Relaxed crystal structures

PrIrH6 (R-3m), relaxed in r2SCAN:
{"group": "R-3m", "cell": {"a": 4.62, "c": 11.902}, "sites": [["Pr", "3a", 0, 0, 0], ["Ir", "3b", 0, 0, 0.5], ["H", "18h", 0.1606, 0.8394, 0.2426]]}

SrIrTlH6 (F-43m), relaxed in r2SCAN:
{"group": "F-43m", "cell": {"a": 7.815}, "sites": [["Ir", "4a", 0, 0, 0], ["Sr", "4c", 0.25, 0.25, 0.25], ["Tl", "4d", 0.75, 0.75, 0.75], ["H", "24f", 0.2145, 0, 0]]}

YIrH6 (R-3m), relaxed in r2SCAN:
{"group": "R-3m", "cell": {"a": 4.451, "c": 11.692}, "sites": [["Y", "3a", 0, 0, 0], ["Ir", "3b", 0, 0, 0.5], ["H", "18h", 0.1563, 0.8437, 0.2452]]}

ScIrH6 (R-3m), relaxed in r2SCAN:
{"group": "R-3m", "cell": {"a": 4.249, "c": 11.468}, "sites": [["Sc", "3a", 0, 0, 0], ["Ir", "3b", 0, 0, 0.5], ["H", "18h", 0.1518, 0.8482, 0.2495]]}

Mg2IrH5 (P4/nmm), relaxed in HSEsol:
{"group": "P4/nmm", "origin": 2, "cell": {"a": 4.534, "c": 6.896}, "sites": [["Mg", "2a", 0.75, 0.25, 0], ["Mg", "2b", 0.75, 0.25, 0.5], ["Ir", "2c", 0.25, 0.25, 0.259], ["H", "2c", 0.25, 0.25, 0.5014], ["H", "8j", 0.5062, 0.5062, 0.2385]]}

SrLaIrH6Te (P2/m), relaxed in r2SCAN:
{"group": "P2/m", "cell": {"a": 4.74, "b": 4.704, "c": 6.65, "beta": 91.17}, "sites": [["Ir", "1a", 0, 0, 0], ["La", "1e", 0.5, 0.5, 0], ["Sr", "1c", 0, 0, 0.5], ["Te", "1h", 0.5, 0.5, 0.5], ["H", "2m", 0.3143, 0, 0.1164], ["H", "4o", 0.9097, 0.2519, 0.1611]]}

BaLaIrH6Te (P2/m), relaxed in r2SCAN:
{"group": "P2/m", "cell": {"a": 4.84, "b": 4.796, "c": 6.829, "beta": 90.79}, "sites": [["Ir", "1a", 0, 0, 0], ["La", "1e", 0.5, 0.5, 0], ["Ba", "1c", 0, 0, 0.5], ["Te", "1h", 0.5, 0.5, 0.5], ["H", "2m", 0.3051, 0, 0.1176], ["H", "4o", 0.8981, 0.25, 0.1513]]}

BaLa2Ir2H12Te (C2/m), relaxed in r2SCAN:
{"group": "I2/m", "cell": {"a": 4.844, "b": 4.757, "c": 20.354, "beta": 90.84}, "sites": [["Ba", "2a", 0, 0, 0], ["Te", "2c", 0.5, 0.5, 0], ["Ir", "4i", 0.0143, 0, 0.169], ["La", "4i", 0.0028, 0, 0.3279], ["H", "4i", 0.324, 0, 0.2047], ["H", "4i", 0.7049, 0, 0.1317], ["H", "8j", 0.9245, 0.2568, 0.2193], ["H", "8j", 0.1059, 0.2488, 0.1166]]}

BaNd2Ir2H12Te (C2/m), relaxed in r2SCAN:
{"group": "I2/m", "cell": {"a": 4.801, "b": 4.695, "c": 20.189, "beta": 91.15}, "sites": [["Ba", "2a", 0, 0, 0], ["Te", "2c", 0.5, 0.5, 0], ["Ir", "4i", 0.0179, 0, 0.1697], ["Nd", "4i", 0.0074, 0, 0.3262], ["H", "4i", 0.3284, 0, 0.2068], ["H", "4i", 0.7075, 0, 0.1308], ["H", "8j", 0.921, 0.2599, 0.2194], ["H", "8j", 0.1151, 0.2505, 0.1172]]}

BaNd2Ir2H12Te (C2/m), relaxed in r2SCAN:
{"group": "C2/m", "cell": {"a": 6.799, "b": 6.672, "c": 10.631, "beta": 107.93}, "sites": [["Ba", "2a", 0, 0, 0], ["Nd", "4i", 0.3098, 0, 0.65], ["Ir", "4i", 0.1524, 0, 0.3385], ["H", "4i", 0.0788, 0, 0.7738], ["H", "4i", 0.3899, 0, 0.4408], ["H", "8j", 0.0746, 0.1749, 0.424], ["H", "8j", 0.2282, 0.1693, 0.2486], ["Te", "2b", 0, 0.5, 0]]}

BaNd2Ir2H12Te (P21/m), relaxed in r2SCAN:
{"group": "P2_1/m", "cell": {"a": 4.828, "b": 4.684, "c": 20.145, "beta": 91.62}, "sites": [["Ba", "2e", 0.2583, 0.25, 0.0879], ["Te", "2e", 0.7622, 0.75, 0.0915], ["Ir", "2e", 0.2806, 0.25, 0.2575], ["Nd", "2e", 0.7559, 0.75, 0.2609], ["Nd", "2e", 0.2658, 0.25, 0.4172], ["Ir", "2e", 0.7576, 0.75, 0.4194], ["H", "2e", 0.5914, 0.25, 0.2942], ["H", "2e", 0.969, 0.25, 0.2192], ["H", "4f", 0.1882, 0.5094, 0.308], ["H", "4f", 0.374, 0.5013, 0.2047], ["H", "2e", 0.0749, 0.75, 0.452], ["H", "2e", 0.4381, 0.75, 0.3868], ["H", "4f", 0.6831, 0.0059, 0.4723], ["H", "4f", 0.8367, 0.0088, 0.3675]]}

BaNd2Ir2H12Te (P-3m1), relaxed in r2SCAN:
{"group": "P-3m1", "cell": {"a": 4.752, "c": 11.834}, "sites": [["Ba", "1a", 0, 0, 0], ["Nd", "2d", "1/3", "2/3", 0.3179], ["Ir", "2d", "1/3", "2/3", 0.8042], ["H", "6i", 0.1639, 0.8361, 0.7282], ["H", "6i", 0.4993, 0.5007, 0.8833], ["Te", "1b", 0, 0, 0.5]]}
